Relaxed structures from a DFT study of the aqueous cleavage of the In-O bond of In(OH)2(H2O)-OGa(OH)2(H2O) (a cluster model of an oxide of In, Ga, Zn or Sn, such as IGZO or ITO) by oxalic acid; 3 further explicit waters

They can include metastable forms and fragments. Learned potentials proposed many of the starting structures.

The reactants' complex (2 C, 1 Ga, 16 H, 1 In and 14 O atoms, singlet), relaxed in B3LYP-D4 in a continuum of water:
34
pbc="F F F"
O -1.682 1.341 -2.213
Ga -0.341 2.232 -1.352
O -0.905 2.391 0.484
O 0.304 3.807 -1.999
O 1.226 1.137 -1.247
In 1.502 -0.676 -0.249
O 0.153 -1.97 -1.189
O 3.3 -1.399 0.349
O 0.72 -0.307 1.724
O -1.799 0.119 1.305
C -2.499 -0.626 0.539
O -3.146 -0.236 -0.453
C -2.533 -2.123 0.895
O -3.421 -2.508 1.681
O -1.65 -2.858 0.35
O 1.126 2.46 2.145
O 2.33 -2.077 2.88
O -0.871 -0.936 -3.342
H -2.272 0.887 -1.568
H -0.128 2.534 1.113
H -0.407 4.411 -2.26
H 1.944 2.797 1.748
H -0.611 -2.299 -0.568
H 3.652 -2.034 -0.296
H -0.287 -0.287 1.728
H 1.092 -1 2.341
H -1.354 1.53 0.806
H 2.054 1.623 -1.399
H 1.211 1.484 2.122
H -0.253 -1.586 -2.039
H 2.835 -2.023 2.034
H 2.047 -3.002 2.949
H -0.186 -0.769 -4.007
H -1.15 -0.035 -3.01

The products' complex (2 C, 1 Ga, 16 H, 1 In and 14 O atoms, singlet), relaxed in B3LYP-D4 in a continuum of water:
34
pbc="F F F"
O 2.293 2.444 -1.249
Ga 1.728 1.465 -2.724
O 2.573 -0.271 -2.422
O 2.246 2.003 -4.395
O -0.096 1.232 -2.628
In 0.4 -0.474 0.553
O -0.689 -0.864 -1.27
O 2.182 -1.267 -0.167
O 1.431 1.405 0.901
O -1.355 0.53 1.383
C -1.913 -0.06 2.381
O -2.929 0.318 2.958
C -1.196 -1.373 2.863
O -1.657 -1.987 3.826
O -0.149 -1.728 2.204
O -1.488 2.583 -0.605
O -0.212 -4.239 4.629
O -3.339 -0.761 -0.915
H 3.248 2.612 -1.243
H 2.403 -0.937 -3.109
H 3.21 2.073 -4.468
H -1.546 1.952 0.142
H -1.678 -0.851 -1.132
H 2.124 -2.232 -0.239
H 0.857 2.067 1.321
H 1.813 1.846 0.047
H 2.411 -0.73 -1.475
H -0.519 1.827 -1.966
H -1.045 3.361 -0.235
H -0.476 -0.089 -1.905
H -0.647 -4.543 5.439
H -0.728 -3.448 4.351
H -3.503 -0.241 -0.112
H -3.751 -1.622 -0.738

An intermediate (2 C, 1 Ga, 16 H, 1 In and 14 O atoms, singlet), relaxed in B3LYP-D4 in a continuum of water:
34
pbc="F F F"
O -2.909 -1.396 -0.522
Ga -2.672 0.11 -1.562
O -3.794 1.357 -0.577
O -3.061 0.163 -3.34
O -0.936 0.744 -1.269
In 0.401 0.36 0.445
O 1.851 -0.281 2.062
O -0.581 1.622 1.779
O -0.755 -1.439 1
O 1.68 -0.895 -0.846
C 2.646 -0.302 -1.451
O 3.471 -0.852 -2.18
C 2.744 1.249 -1.208
O 3.642 1.881 -1.771
O 1.867 1.752 -0.42
O -3.147 1.292 1.844
O 0.905 -3.357 0.055
O 4.43 -0.13 1.375
H -2.974 -2.205 -1.051
H -3.773 2.27 -0.908
H -3.931 -0.218 -3.533
H -3.536 1.988 2.396
H 1.748 0.236 2.877
H -0.382 2.547 1.566
H -1.601 -1.497 0.457
H -0.22 -2.241 0.756
H -3.564 1.385 0.449
H -0.454 0.989 -2.074
H -2.141 1.45 1.851
H 2.812 -0.201 1.799
H 1.527 -3.734 0.695
H 1.39 -2.615 -0.373
H 4.648 -0.766 0.675
H 4.671 0.733 1.003

An intermediate (2 C, 1 Ga, 16 H, 1 In and 14 O atoms, singlet), relaxed in B3LYP-D4 in a continuum of water:
34
pbc="F F F"
O -1.894 1.284 -2.001
Ga -0.487 2.116 -1.18
O -0.989 2.541 0.638
O 0.159 3.686 -1.842
O 0.932 0.858 -1.006
In 0.947 -1.079 -0.128
O 0.844 -1.87 -2.188
O 2.682 -1.977 0.495
O 0.771 -0.087 1.888
O -1.847 0.293 1.662
C -2.44 -0.465 0.831
O -3.33 -0.118 0.03
C -1.991 -1.939 0.792
O -2.775 -2.814 1.167
O -0.81 -2.19 0.334
O 1.197 2.661 2.064
O 2.199 -1.978 3.154
O -1.101 -0.775 -3.5
H -2.497 0.872 -1.349
H -0.162 2.71 1.201
H 0.404 3.613 -2.777
H 1.954 2.986 1.552
H 0.704 -2.831 -2.218
H 2.915 -2.723 -0.079
H -0.209 0.005 2.042
H 1.151 -0.723 2.554
H -1.441 1.75 1.075
H 1.786 1.304 -0.877
H 1.278 1.68 2.057
H 0.087 -1.452 -2.728
H 2.479 -2.17 2.22
H 1.71 -2.764 3.441
H -0.824 -0.42 -4.358
H -1.404 0.017 -2.967
